Relaxed structures from a DFT study of the reaction GeCl2(g) + H* → GeHCl2* (insertion in a surface bond) at a surface Ge atom on H-covered Ge(110)

They can include metastable forms and reference structures, such as a clean host or a free molecule. Learned potentials proposed many of the starting structures, and made any amorphous part.

A slab (Cl2Ge61H24), relaxed in r2SCAN+rVV10 with the first 24 atoms held:
87
Lattice="12.0007 0 0 0 11.3144 0 0 0 25" pbc="T T F"
H 0 0.889 6
H 4 0.889 6
H 8.001 0.889 6
H 2 3.354 6
H 6 3.354 6
H 10.001 3.354 6
H 0 6.546 6
H 4 6.546 6
H 8.001 6.546 6
H 2 9.011 6
H 6 9.011 6
H 10.001 9.011 6
Ge 0 0 7.257
Ge 4 0 7.257
Ge 8.001 0 7.257
Ge 2 4.243 7.257
Ge 6 4.243 7.257
Ge 10.001 4.243 7.257
Ge 0 5.657 7.257
Ge 4 5.657 7.257
Ge 8.001 5.657 7.257
Ge 2 9.9 7.257
Ge 6 9.9 7.257
Ge 10.001 9.9 7.257
Ge -0.001 1.414 9.237
Ge 4 1.414 9.239
Ge 8.002 1.415 9.236
Ge 1.999 2.824 9.235
Ge 6.001 2.825 9.236
Ge 10.001 2.827 9.236
Ge 0 7.072 9.238
Ge 4 7.079 9.226
Ge 8.001 7.072 9.237
Ge 1.998 8.487 9.237
Ge 6.002 8.487 9.237
Ge 10.001 8.486 9.238
Ge 4.001 0.006 11.236
Ge 8.001 0.005 11.232
Ge 11.999 0.004 11.231
Ge 1.998 4.238 11.228
Ge 6.002 4.237 11.229
Ge 10.001 4.237 11.23
Ge 4 5.647 11.2
Ge 8.002 5.654 11.227
Ge 11.999 5.655 11.228
Ge 1.999 9.904 11.228
Ge 6.002 9.904 11.228
Ge 10 9.9 11.232
Ge 0 1.415 13.229
Ge 4 1.416 13.238
Ge 7.998 1.418 13.228
Ge 2.001 2.834 13.231
Ge 5.998 2.838 13.235
Ge 10 2.83 13.23
Ge 4 7.086 13.171
Ge 8.004 7.061 13.222
Ge 11.998 7.061 13.224
Ge 1.99 8.483 13.216
Ge 6.01 8.483 13.216
Ge 10.001 8.482 13.223
Ge 4 5.6 15.095
Ge 1.978 4.257 15.222
Ge 6.025 4.262 15.229
Ge 10.002 4.258 15.205
Ge 8.014 5.658 15.215
Ge 11.991 5.655 15.215
Ge 1.997 9.902 15.197
Ge 6.002 9.901 15.196
Ge 9.997 9.912 15.196
Ge -0.001 11.292 15.199
Ge 4 11.284 15.205
Ge 7.997 11.295 15.196
H 3.993 6.663 16.314
H 1.992 8.993 16.444
H 6.012 8.992 16.442
H 9.987 9.017 16.448
H 0.005 0.871 16.453
H 4 0.856 16.463
H 7.991 0.871 16.452
H 2.028 3.348 16.458
H 5.977 3.353 16.464
H 10.002 3.357 16.453
H 8.027 6.569 16.451
H 11.986 6.563 16.454
Ge 4.003 7.162 18.145
Cl 2.321 5.784 18.612
Cl 5.731 5.831 18.582

A slab (Cl2Ge61H24), relaxed in r2SCAN+rVV10 with the first 24 atoms held:
87
Lattice="12.0007 0 0 0 11.3144 0 0 0 25" pbc="T T F"
H 0 0.889 6
H 4 0.889 6
H 8.001 0.889 6
H 2 3.354 6
H 6 3.354 6
H 10.001 3.354 6
H 0 6.546 6
H 4 6.546 6
H 8.001 6.546 6
H 2 9.011 6
H 6 9.011 6
H 10.001 9.011 6
Ge 0 0 7.257
Ge 4 0 7.257
Ge 8.001 0 7.257
Ge 2 4.243 7.257
Ge 6 4.243 7.257
Ge 10.001 4.243 7.257
Ge 0 5.657 7.257
Ge 4 5.657 7.257
Ge 8.001 5.657 7.257
Ge 2 9.9 7.257
Ge 6 9.9 7.257
Ge 10.001 9.9 7.257
Ge 4 1.414 9.24
Ge 8 1.416 9.237
Ge 11.999 1.416 9.235
Ge 2 2.826 9.236
Ge 5.999 2.826 9.237
Ge 10 2.828 9.236
Ge 0 7.072 9.238
Ge 4 7.076 9.233
Ge 7.999 7.071 9.237
Ge 1.999 8.486 9.236
Ge 6.002 8.485 9.236
Ge 9.999 8.484 9.237
Ge 4.002 0.004 11.237
Ge 8 0.006 11.232
Ge 11.996 0.002 11.226
Ge 2 4.237 11.232
Ge 6.001 4.237 11.233
Ge 9.999 4.241 11.229
Ge -0.001 5.654 11.229
Ge 4.001 5.651 11.219
Ge 8 5.655 11.229
Ge 1.998 9.906 11.223
Ge 6.002 9.903 11.224
Ge 9.997 9.898 11.23
Ge 8 1.417 13.23
Ge 11.994 1.412 13.221
Ge 2.004 2.809 13.218
Ge 5.996 2.832 13.235
Ge 9.999 2.833 13.227
Ge 3.999 7.105 13.189
Ge 8 7.064 13.223
Ge 11.998 7.07 13.22
Ge 1.986 8.497 13.216
Ge 6.013 8.495 13.219
Ge 9.997 8.485 13.224
Ge 4.006 1.394 13.252
Ge 3.994 5.607 15.11
Ge 1.981 4.245 15.188
Ge 6.02 4.26 15.225
Ge 9.997 4.262 15.202
Ge 11.996 5.648 15.198
Ge 8.007 5.66 15.215
Ge 1.989 9.904 15.201
Ge 6.016 9.894 15.209
Ge 10.002 9.917 15.196
Ge 0 11.3 15.191
Ge 4.006 11.265 15.228
Ge 8 11.296 15.198
H 0 0.885 16.441
H 3.912 6.543 16.413
H 1.944 8.979 16.428
H 6.057 8.967 16.432
H 10.015 9.019 16.446
H 4.002 0.853 16.475
H 8.001 0.878 16.45
H 2.021 3.368 16.453
H 5.975 3.353 16.462
H 10.002 3.365 16.453
H 0.016 6.541 16.453
H 8.018 6.569 16.453
Ge 3.674 6.545 18.392
Cl 4.071 8.723 18.545
Cl 5.743 5.784 18.65

A slab (Cl2Ge61H24), relaxed in r2SCAN+rVV10 with the first 24 atoms held:
87
Lattice="12.0007 0 0 0 11.3144 0 0 0 25" pbc="T T F"
H 0 0.889 6
H 4 0.889 6
H 8.001 0.889 6
H 2 3.354 6
H 6 3.354 6
H 10.001 3.354 6
H 0 6.546 6
H 4 6.546 6
H 8.001 6.546 6
H 2 9.011 6
H 6 9.011 6
H 10.001 9.011 6
Ge 0 0 7.257
Ge 4 0 7.257
Ge 8.001 0 7.257
Ge 2 4.243 7.257
Ge 6 4.243 7.257
Ge 10.001 4.243 7.257
Ge 0 5.657 7.257
Ge 4 5.657 7.257
Ge 8.001 5.657 7.257
Ge 2 9.9 7.257
Ge 6 9.9 7.257
Ge 10.001 9.9 7.257
Ge 4.001 1.415 9.238
Ge 8.001 1.415 9.238
Ge 11.999 1.416 9.235
Ge 2 2.826 9.235
Ge 6 2.828 9.238
Ge 10 2.828 9.236
Ge -0.001 7.072 9.237
Ge 4 7.075 9.233
Ge 8 7.072 9.235
Ge 1.999 8.485 9.236
Ge 6.001 8.486 9.238
Ge 9.999 8.485 9.237
Ge 4.002 0.004 11.232
Ge 8.001 0.003 11.231
Ge 11.997 0 11.224
Ge 1.996 4.24 11.227
Ge 6.003 4.24 11.235
Ge 9.998 4.239 11.23
Ge 4 5.652 11.221
Ge 8 5.658 11.225
Ge 11.998 5.657 11.23
Ge 1.999 9.905 11.224
Ge 6.002 9.902 11.229
Ge 9.999 9.898 11.229
Ge 4.004 1.408 13.235
Ge 8.001 1.408 13.233
Ge 11.993 1.405 13.221
Ge 1.997 2.812 13.211
Ge 6.003 2.828 13.234
Ge 9.999 2.827 13.225
Ge 3.998 7.107 13.189
Ge 8.003 7.069 13.217
Ge 11.999 7.071 13.222
Ge 1.987 8.5 13.22
Ge 6.012 8.496 13.228
Ge 9.999 8.488 13.225
Ge 3.993 5.601 15.109
Ge 1.979 4.239 15.183
Ge 6.026 4.267 15.212
Ge 10.002 4.257 15.196
Ge 11.998 5.648 15.2
Ge 8.019 5.662 15.202
Ge 1.994 9.911 15.202
Ge 5.996 9.904 15.215
Ge 9.999 9.912 15.202
Ge 3.996 11.289 15.206
Ge 7.995 11.29 15.206
Ge 11.998 11.296 15.197
H 11.998 0.887 16.442
H 2.018 3.356 16.443
H 10 3.364 16.449
H 3.955 6.52 16.406
H 8.042 6.57 16.438
H 1.989 8.997 16.437
H 10.004 9.01 16.45
H 3.996 0.877 16.454
H 8 0.88 16.453
H 5.982 3.384 16.473
H 0.018 6.536 16.457
H 5.993 8.99 16.454
Ge 3.926 5.893 18.372
Cl 6.004 6.631 18.595
Cl 2.814 7.752 18.832
